Relaxed structures: Re3Lu on amorphous HfO2

The learned potential PET-MAD made the oxide and the electrode by melting and quenching. DFT then relaxed the atoms toward forces of 0.1 eV/Å.

A periodic stack of oxide and electrode (Hf42Lu17O84Re49), relaxed in r2SCAN:
192
Lattice="10.5 0 0 0 10.5 0 0 0 26.3884" pbc="T T T"
O 9.65 0.561 0.037
O 6.833 1.016 0.093
O 3.274 4.127 0.076
O 1.417 6.361 0.21
O 8.332 3.623 0.616
Hf 6.372 3.065 0.69
Hf 5.257 0.05 0.895
O 1.437 8.788 0.897
O 4.075 8.862 1.134
Hf 5.581 7.076 1.178
O 6.729 9.01 1.167
O 2.049 1.008 1.346
O 4.566 2.108 1.264
Hf 10.313 3.54 1.334
O 3.731 6.363 1.389
O 9.525 8.421 1.439
O 9.846 5.521 1.457
Hf 0.155 10.265 1.564
O 7.425 6.47 1.943
Hf 0.522 7.093 1.995
Hf 3.563 4.487 2.206
O 5.609 4.476 2.207
O 1.676 3.611 2.282
O 10.29 1.827 2.419
O 6.947 2.394 2.732
O 8.651 10.379 2.664
O 5.286 0.044 2.894
Hf 7.852 8.476 2.907
O 2.04 7.864 3.34
O 5.366 7.909 3.293
Hf 3.656 9.153 3.267
Hf 1.908 1.78 3.36
O 1.054 10.306 3.436
Hf 7.173 4.744 3.484
Hf 8.616 1.59 3.696
O 9.016 3.774 3.73
O 3.651 2.954 3.809
O 0.782 5.756 3.776
O 9.584 7.926 3.928
O 3.546 5.435 3.966
Hf 5.341 1.724 4.066
O 3.39 0.499 4.29
O 7.211 6.419 4.543
O 0.857 2.535 4.921
O 5.979 3.886 4.852
O 7.412 8.918 4.876
O 7.064 1.142 4.982
Hf 0.099 4.433 5.047
Hf 2.378 6.713 5.061
Hf 0.336 9.313 5.072
O 9.58 0.488 5.242
O 3.652 8.501 5.226
Hf 5.69 7.807 5.433
Hf 4.123 4.182 5.638
Hf 8.746 7.268 5.802
O 0.72 7.48 5.899
O 1.969 4.813 6.045
O 4.653 1.872 6.092
O 9.152 5.329 6.11
O 4.449 6.19 6.098
O 1.638 10.241 6.231
Hf 3.619 0.111 6.513
Hf 7.945 0.117 6.536
O 5.499 9.6 6.691
O 9.364 9.004 6.764
Lu 0.477 1.467 6.894
O 7.053 7.305 6.949
Lu 7.64 4.711 7.7
Lu 1.817 4.263 8.238
Re 4.599 5.762 8.213
Lu 5.585 1.798 8.263
Re 8.624 2.014 8.456
Lu 6.138 8.601 8.61
Lu 9.89 8.877 8.959
Re 2.89 1.38 9.255
Re 9.872 3.815 9.647
Re 4.223 3.845 9.656
Re 0.545 1.351 9.811
Re 7.885 0.22 9.898
Re 6.085 6.015 10.124
Re 8.591 6.133 10.181
Re 0.69 6.254 10.227
Re 3.192 6.272 10.218
Lu 6.984 3.176 10.835
Lu 2.233 9.266 10.814
Re 5.596 0.004 11.004
Re 1.849 3.578 11.229
Re 4.869 7.945 11.194
Re 7.66 8.405 11.225
Re 4.14 1.97 11.455
Re 9.854 10.111 11.747
Re 9.6 2.19 11.786
Re 9.993 7.648 11.969
Re 4.278 4.715 12.148
Re 9.725 4.772 12.062
Re 1.453 1.329 12.517
Re 1.655 5.772 12.693
Re 7.252 0.756 12.819
Lu 6.932 5.802 12.944
Re 3.791 7.042 13.24
Re 6.131 8.73 13.279
Re 5.825 2.746 13.525
Lu 3.935 10.474 13.497
Re 8.388 3.234 13.82
Re 8.544 8.986 13.849
Re 3.055 3.245 13.858
Re 0.55 3.469 14.022
Re 9.685 0.852 14.133
Lu 1.175 8.947 14.224
Lu 9.689 6.35 14.604
Re 4.672 5.052 14.99
Re 1.83 1.209 15.174
Re 1.981 5.615 15.225
Re 6.532 7.157 15.427
Re 6.115 10.082 15.526
Re 4.525 2.043 15.578
Re 3.725 7.598 15.689
Re 7.655 1.556 15.812
Re 6.893 4.033 15.759
Re 9.907 3.943 16.201
Re 3.431 10.113 16.407
Re 10.324 1.585 16.679
Re 1.464 7.851 16.815
Re 8.087 5.951 16.903
Lu 8.949 9.062 16.917
Lu 2.47 3.416 17.018
Re 5.564 8.474 17.201
Re 10.461 6.04 17.513
Re 1.24 10.327 17.615
Lu 5.584 0.953 18.041
Lu 8.199 2.992 18.598
O 3.93 1.388 19.439
O 10.273 6.253 19.472
O 7.83 8.408 19.48
Lu 3.22 9.726 19.474
Hf 8.183 6.415 19.565
Hf 0.847 1.924 19.939
O 7.398 4.49 19.866
O 5.384 9.989 20.206
O 9.448 2.129 20.338
O 1.377 3.884 20.396
O 6.517 6.672 20.902
Hf 4.996 1.399 21.107
Hf 6.803 8.834 21.128
Hf 0.693 5.835 21.186
O 4.572 3.497 21.402
O 8.626 10.052 21.441
Hf 6.234 4.691 21.466
O 2.127 1.743 21.645
O 2.788 5.842 21.638
O 2.868 9.207 21.623
O 9.236 5.586 21.698
Hf 8.27 1.531 21.956
Hf 2.651 3.696 22.074
O 0.741 7.568 22.224
O 6.481 0.592 22.322
O 7.47 3.488 22.502
Hf 9.757 8.859 22.638
Hf 3.263 7.529 22.726
O 5.164 8.165 22.663
O 0.422 0.034 22.773
O 7.895 8.045 22.797
O 4.233 1.097 23.049
O 0.866 4.682 23.04
Hf 2.472 0.1 23.104
O 9.78 2.519 23.221
O 5.347 5.593 23.247
Hf 9.144 4.484 23.318
O 3.033 3.635 24.083
Hf 6.493 7.351 24.053
O 8.069 0.97 24.195
Hf 5.936 0.966 24.311
O 7.703 5.578 24.269
O 2.681 8.828 24.292
Hf 10.173 0.975 24.476
O 2.913 6.256 24.512
O 9.599 9.347 24.57
O 1.716 1.042 24.783
O 6.354 9.505 24.828
Hf 4.654 4.839 24.946
O 5.622 2.97 25.093
Hf 1.472 4.868 25.075
O 9.949 5.122 25.165
O 4.224 0.588 25.607
O 4.963 7.188 25.576
O 7.805 7.585 25.748
Hf 8.051 9.649 25.918
O 0.871 3.11 26.085
Hf 2.838 7.781 26.115
Hf 2.864 2.029 26.203
Hf 8.3 5.705 26.298
O 6.201 5.148 26.358

A periodic stack of oxide and electrode (Hf42Lu17O84Re49), relaxed in r2SCAN:
192
Lattice="10.5 0 0 0 10.5 0 0 0 26.3575" pbc="T T T"
O 5.404 3.867 0
O 4.714 9.447 0
Hf 0.878 4.119 0.143
O 6.494 6.152 0.278
O 0.745 9.28 0.286
O 9.305 0.585 0.452
Hf 1.104 0.73 0.521
O 7.264 9.191 0.502
Hf 7.445 4.308 0.627
O 3.076 7.482 0.568
Hf 4.443 5.816 0.672
O 9.257 7.621 0.822
O 5.379 1.276 1.194
Hf 3.777 2.875 1.168
Hf 0.899 7.524 1.373
O 9.802 3.619 1.601
Hf 7.379 7.486 1.587
O 1.813 3.294 1.826
O 2.516 0.042 1.878
Hf 3.972 9.135 1.905
Hf 8.943 1.703 2.141
O 7.241 2.902 2.169
O 4.312 4.618 2.247
O 7.751 5.501 2.334
O 5.304 7.422 2.335
O 0.353 1.083 2.404
O 0.868 6.132 2.883
O 2.43 8.227 2.94
O 10.441 8.617 3.008
O 3.972 2.235 3.136
Hf 5.836 1.381 3.225
O 7.737 0.475 3.305
Hf 0.574 3.924 3.446
O 4.976 9.977 3.361
O 7.745 7.991 3.547
Hf 1.162 10.166 3.632
O 9.239 2.75 3.864
Hf 7.807 4.268 3.953
Hf 9.737 7.194 4.27
O 6.106 3.222 4.394
Hf 4.025 3.84 4.4
Hf 2.522 6.745 4.383
O 2.208 4.727 4.465
O 9.632 5.181 4.454
Hf 5.836 7.26 4.479
O 4.472 5.772 4.625
O 10.021 0.14 4.86
O 1.004 2.576 4.871
O 2.498 10.436 5.016
Hf 7.914 9.852 5.108
O 7.117 5.842 5.175
O 3.934 8.009 5.188
O 5.774 0.82 5.278
O 0.959 7.396 5.423
Hf 4.305 9.933 5.633
Hf 9.858 1.962 5.729
O 6.267 8.815 5.695
O 9.02 8.277 5.822
O 8.201 3.374 5.997
O 4.29 3.048 6.203
O 8.062 0.788 6.549
Hf 6.426 2.402 6.471
Lu 8.056 5.216 7.108
Lu 0.022 8.039 7.411
O 3.846 10.404 7.513
O 0.139 1.632 7.563
Lu 3.522 3.735 8.079
Hf 1.874 0.464 8.171
Lu 8.688 0.814 8.789
Re 0.416 3.078 9.03
Re 0.125 5.54 9.003
Re 6.494 3.205 9.08
Lu 4.919 0.572 9.306
Re 8.233 6.07 9.759
Re 1.154 7.792 10.007
Re 8.727 3.623 10.082
Lu 5.054 7.019 10.144
Re 2.292 2.099 10.279
Re 9.198 8.301 10.28
Re 2.302 5.184 10.394
Re 0.628 10.251 10.364
Re 4.621 3.545 10.689
Re 3.009 9.671 11.104
Re 6.71 1.719 11.295
Re 6.661 4.971 11.403
Re 9.943 1.806 11.553
Re 8.271 10.273 11.613
Re 2.814 7.154 11.848
Lu 10.226 5.696 11.932
Re 4.284 1.235 12.147
Re 7.556 7.569 12.125
Re 5.663 9.258 12.179
Re 2.697 3.752 12.421
Re 1.604 1.229 12.656
Re 8.108 3.047 12.847
Lu 0.369 8.926 13.023
Re 4.749 6.247 13.176
Re 5.3 3.632 13.312
Re 7.549 5.38 13.608
Re 9.41 1.052 14.093
Re 1.901 6.517 14.113
Re 8.251 9.255 14.146
Lu 3.438 9.4 14.105
Lu 6.309 0.692 14.288
Lu 0.416 3.677 14.314
Re 3.412 2.008 14.475
Re 6.067 7.976 14.651
Re 3.362 4.505 15.024
Re 1.347 0.541 15.184
Lu 9.403 6.721 15.212
Re 7.984 3.303 15.419
Re 5.91 5.345 15.518
Re 5.557 2.848 15.94
Re 3.842 6.944 15.876
Re 1.467 8.216 16.04
Re 9.758 9.671 16.214
Re 10.082 1.835 16.511
Re 3.928 0.917 16.687
Re 1.856 2.96 16.676
Re 5.085 9.238 16.677
Re 1.519 5.446 16.794
Re 7.491 8.865 16.961
Re 9.786 4.245 17.203
Lu 7.297 1.224 17.459
Re 7.286 4.726 17.549
Re 1.823 10.431 17.544
Re 6.154 6.83 17.642
Lu 4.206 4.002 18.08
Lu 9.501 7.041 18.227
Lu 3.232 7.668 18.649
Lu 9.863 1.97 19.483
O 1.222 0.605 19.578
O 7.382 1.375 19.611
Hf 1.549 5.182 19.577
O 3.554 5.376 19.676
O 1.181 7.187 19.777
Hf 7.582 9.64 19.839
O 4.032 2.507 19.895
O 9.087 7.947 20.047
Hf 0.555 9.194 20.141
O 9.403 10.453 20.25
Hf 5.438 5.981 20.27
O 1.2 3.176 20.392
O 5.622 10.367 20.511
O 6.254 3.995 20.616
O 4.38 7.821 20.587
Hf 2.467 1.608 20.75
Hf 5.756 1.928 20.765
O 9.281 3.525 20.932
O 2.236 9.655 21.584
O 7.072 6.162 21.696
O 7.205 8.784 21.706
Hf 4.392 9.386 21.715
O 1.817 5.146 21.898
Hf 7.737 4.145 22.026
Hf 8.661 7.543 21.977
O 10.37 8.655 22.034
O 4.027 1.07 22.115
Hf 0.347 3.754 22.309
O 4.561 5.831 22.405
O 6.597 2.44 22.593
O 9.506 5.561 22.61
O 1.607 2.07 22.689
O 9.198 2.967 23.36
Hf 2.933 5.412 23.506
O 5.034 8.531 23.498
Hf 1.075 9.122 23.48
Hf 6.077 6.648 23.553
O 2.265 7.412 23.845
O 3.858 3.489 23.875
O 6.801 4.746 23.901
Hf 3.111 1.544 23.998
O 7.985 7.226 24.069
O 0.93 4.64 24.269
O 2.757 10.021 24.323
Hf 5.798 3.098 24.394
O 10.481 0.058 24.46
O 5.077 1.176 24.625
Hf 9.797 6.026 24.613
O 10.287 7.988 24.575
O 7.871 10.456 24.707
Hf 9.139 1.634 24.769
O 4.506 6.394 24.934
Hf 3.685 8.317 25.025
O 0.274 2.347 25.746
O 7.373 2.343 25.701
O 8.94 4.705 25.764
Hf 9.172 9.215 25.805
Hf 6.263 0.298 25.991
O 2.76 1.736 26.048
O 2.925 4.581 26.328
O 0.62 6.103 26.353

A periodic stack of oxide and electrode (Hf42Lu17O84Re49), relaxed in r2SCAN:
192
Lattice="10.5 0 0 0 10.5 0 0 0 26.2233" pbc="T T T"
Hf 8.667 9.546 0.085
Hf 5.937 6.601 0.205
Hf 6.327 1.899 0.281
O 10.227 8.211 0.342
O 7.207 8.323 0.85
O 2.497 0.337 0.921
O 4.956 0.141 0.984
O 8.017 2.831 1.028
O 1.86 5.426 1.016
O 2.215 8.078 1.14
O 7.322 5.566 1.32
O 4.735 7.985 1.289
O 7.547 0.391 1.448
O 0.17 2.412 1.356
O 9.842 4.913 1.421
O 4.412 5.473 1.467
O 10.18 10.39 1.739
O 2.951 3.143 1.769
O 5.385 2.666 2.009
Hf 6.088 9.364 2.233
Hf 9.037 1.651 2.301
Hf 0.965 4.043 2.319
Hf 0.404 8.505 2.284
Hf 3.797 1.216 2.475
Hf 3.543 7.046 2.723
O 9.348 7.382 2.886
Hf 4.347 4.092 3.13
Hf 8.694 5.436 3.079
O 1.671 7.297 3.422
O 5.53 0.452 3.501
O 8.798 3.424 3.572
O 4.48 8.565 3.627
O 7.445 9.146 3.669
O 2.698 0.019 3.791
O 1.066 2.312 3.773
O 2.302 4.653 3.801
O 4.53 5.852 4.117
O 10.456 9.233 4.196
O 9.022 0.952 4.323
O 3.832 2.565 4.341
Hf 0.894 0.394 4.626
Hf 8.797 8.118 4.846
Hf 6.984 0.241 4.945
O 8.16 6.182 4.948
Hf 1.133 6.069 4.997
Hf 3.801 9.286 5.411
Hf 9.185 2.732 5.526
Hf 2.079 3.18 5.452
O 7.084 2.149 5.616
O 10.477 4.373 5.656
O 2.712 7.527 5.785
O 10.321 7.276 6.011
O 0.468 1.781 6.106
O 5.275 0.158 6.188
O 7.803 9.327 6.191
O 1.932 10.049 6.244
O 2.436 4.999 6.278
O 5.166 8.028 6.317
O 5.287 4.367 6.48
Hf 4.286 6.199 6.519
Hf 5.336 2.325 6.753
O 3.18 2.254 6.962
Lu 9.047 5.546 7.069
Lu 1.366 8.139 7.511
Lu 1.372 1.024 7.896
Lu 6.278 9.228 7.869
Re 1.543 5.215 8.242
Re 8.44 2.712 8.516
Re 5.765 4.675 8.519
Lu 3.302 3.196 9.042
Re 3.463 6.109 9.308
Re 6.14 2.14 9.405
Re 10.195 6.477 9.534
Re 9.949 9.14 9.495
Re 10.348 3.855 9.698
Re 3.895 8.574 9.775
Re 7.827 5.022 9.858
Re 5.854 6.78 9.942
Re 7.692 0.178 10.108
Re 4.358 0.52 10.075
Re 9.887 1.259 10.075
Re 1.693 9.954 10.176
Re 8.036 7.793 10.376
Re 1.639 7.476 10.766
Re 1.813 1.772 11.123
Re 7.986 2.93 11.332
Re 5.207 4.626 11.27
Re 6.003 9.02 11.261
Lu 2.015 4.64 11.536
Re 4.091 2.464 11.923
Re 6.033 0.946 12.001
Re 4.098 6.9 12.103
Lu 9.537 5.715 12.158
Re 10.362 2.901 12.333
Lu 9.941 9.019 12.411
Lu 3.148 9.65 12.656
Re 6.536 3.507 13.245
Lu 6.726 6.702 13.344
Re 1.716 6.837 13.295
Lu 8.285 1.207 13.733
Re 5.77 9.421 13.896
Lu 1.848 1.635 14.083
Lu 3.823 4.426 14.249
Re 5.071 1.447 14.345
Re 0.489 4.488 14.348
Re 8.469 4.423 14.823
Re 9.978 6.959 14.846
Re 3.839 7.419 14.778
Re 10.113 10.1 15.146
Re 1.506 8.639 15.154
Re 7.842 9.052 15.335
Re 3.689 9.944 15.657
Re 10.037 2.427 15.872
Re 6.72 2.516 15.937
Re 6.186 5.008 15.932
Re 1.786 6.088 16.02
Re 7.957 6.724 16.239
Re 3.635 1.941 16.331
Re 1.738 3.575 16.433
Re 5.642 7.9 16.463
Re 6.037 10.438 16.53
Re 1.432 0.471 16.733
Re 8.404 0.842 16.747
Re 4.101 5.781 16.949
Lu 9.744 4.882 17.697
Lu 9.973 8.646 17.674
Lu 2.832 8.149 17.886
Lu 5.33 3.305 18.359
Hf 9.916 1.568 18.993
O 0.885 8.007 19.236
O 9.736 3.526 19.411
O 3.358 9.106 19.725
O 1.379 1.515 19.878
O 9.992 10.116 19.868
O 3.873 3.672 20.005
O 4.755 1.011 20.12
O 6.7 3.591 20.116
O 9.104 5.908 20.113
O 7.205 8.944 20.083
Hf 1.547 9.936 20.15
O 5.41 7.156 20.354
O 8.259 1.523 20.485
Hf 4.042 5.618 20.519
Hf 5.156 9.324 20.551
Hf 7.4 7.064 20.786
O 2.187 6.005 20.87
Hf 0.419 6.917 20.944
Hf 2.948 2.2 20.975
Hf 8.559 3.898 21.005
Hf 6.167 1.906 21.24
Hf 8.532 10.089 21.258
O 9.177 8.009 21.712
O 2.591 0.35 21.81
O 1.299 8.593 21.823
O 6.499 0.003 21.979
O 4.903 5.1 22.235
O 7.748 5.472 22.301
O 4.449 8.894 22.387
O 4.559 2.192 22.501
O 9.755 3.163 22.467
O 2.108 3.022 22.674
O 7.2 2.955 22.672
O 0 5.871 22.681
O 6.881 7.8 22.658
O 9.125 0.416 22.894
Hf 2.617 9.337 23.163
Hf 0.682 4.166 23.634
Hf 6.214 4.633 23.595
Hf 8.716 6.95 23.572
Hf 6.158 9.354 23.824
Hf 8.609 1.944 23.992
Hf 3.321 1.766 24.071
O 1.759 0.381 24.394
O 4.182 10.372 24.437
O 8.235 8.684 24.543
O 2.091 5.313 24.731
O 7.34 5.956 24.849
O 2.34 8.168 24.825
O 6.962 0.571 24.931
O 9.828 3.354 24.957
O 7.106 3.325 25.102
O 9.899 6.039 25.112
O 4.928 5.229 25.193
O 5.258 8.182 25.158
O 1.96 2.809 25.337
O 9.582 0.73 25.502
O 4.507 2.579 25.504
Hf 1.184 6.799 25.86
Hf 3.334 4.304 26.124
Hf 8.552 4.59 26.143
Hf 0.93 1.196 26.153
Hf 3.625 9.241 26.209
